Relaxed structures: P-43m Cu3TaS4(110) on P63/mmc WS2(0001)

2 cells of Cu3TaS4(110) on 10 of WS2(0001), with [001] along [1-100]; the film is strained by +2.8% and +0.7% in the plane and −1.3% along its normal. The learned potential PET-MAD placed the film on the substrate, for up to three pairs of terminations. DFT then relaxed up to 6 Å on each side of the interface, with the rest of the substrate held and the rest of the film rigid, and the same atoms of each slab alone.

The strained slab of P-43m Cu3TaS4(110) alone (30 Cu, 40 S and 10 Ta atoms), relaxed in r2SCAN+rVV10:
80
Lattice="0 5.4861 0 -15.837 0 0 0 0 32" pbc="T T F"
S -15.302 3.222 6.529
S -7.384 3.222 6.529
Cu -13.506 4.447 6.889
Cu -5.588 4.447 6.889
S -9.493 0.525 8.369
S -1.575 0.525 8.369
Cu -15.52 1.897 8.441
Cu -7.602 1.897 8.441
Ta -15.59 4.64 8.36
Ta -7.671 4.64 8.36
S -13.639 0.488 8.486
S -5.72 0.488 8.486
S -15.623 3.339 10.275
S -11.631 3.329 10.32
S -7.705 3.339 10.275
S -3.713 3.329 10.32
Cu -13.655 4.59 10.339
Cu -5.736 4.59 10.339
Cu -9.652 4.687 10.267
Cu -1.734 4.687 10.267
S -13.512 0.516 12.2
S -9.741 0.503 12.198
S -5.594 0.516 12.2
S -1.822 0.503 12.198
Cu -11.63 1.921 12.201
Cu -3.711 1.921 12.201
Ta -11.626 4.666 12.197
Ta -3.708 4.666 12.197
S -15.575 3.334 14.119
S -11.616 3.337 14.082
S -7.657 3.334 14.119
S -3.698 3.337 14.082
Cu -13.598 4.637 14.099
Cu -9.642 4.64 14.1
Cu -5.68 4.637 14.099
Cu -1.724 4.64 14.1
S -13.7 0.503 16.001
S -9.553 0.516 16.003
S -5.782 0.503 16.001
S -1.635 0.516 16.003
Cu -15.589 1.921 16.005
Cu -7.67 1.921 16.005
Ta -15.585 4.666 16
Ta -7.667 4.666 16
S -15.575 3.337 17.885
S -11.616 3.334 17.922
S -7.657 3.337 17.885
S -3.697 3.334 17.922
Cu -13.601 4.64 17.903
Cu -9.639 4.637 17.902
Cu -5.683 4.64 17.903
Cu -1.721 4.637 17.902
S -13.512 0.516 19.807
S -9.741 0.503 19.805
S -5.594 0.516 19.807
S -1.822 0.503 19.805
Cu -11.63 1.921 19.808
Cu -3.711 1.921 19.808
Ta -11.626 4.666 19.803
Ta -3.708 4.666 19.803
S -11.631 3.332 21.681
S -3.713 3.332 21.681
S -15.629 3.351 21.739
S -7.711 3.351 21.739
Cu -13.654 4.58 21.658
Cu -5.736 4.58 21.658
Cu -9.662 4.692 21.729
Cu -1.744 4.692 21.729
S -13.638 0.493 23.505
S -5.72 0.493 23.505
S -9.483 0.537 23.615
S -1.565 0.537 23.615
Cu -15.516 1.902 23.553
Cu -7.597 1.902 23.553
Ta -15.589 4.647 23.651
Ta -7.67 4.647 23.651
Cu -13.469 4.406 25.051
Cu -5.55 4.406 25.051
S -15.264 3.208 25.464
S -7.345 3.208 25.464
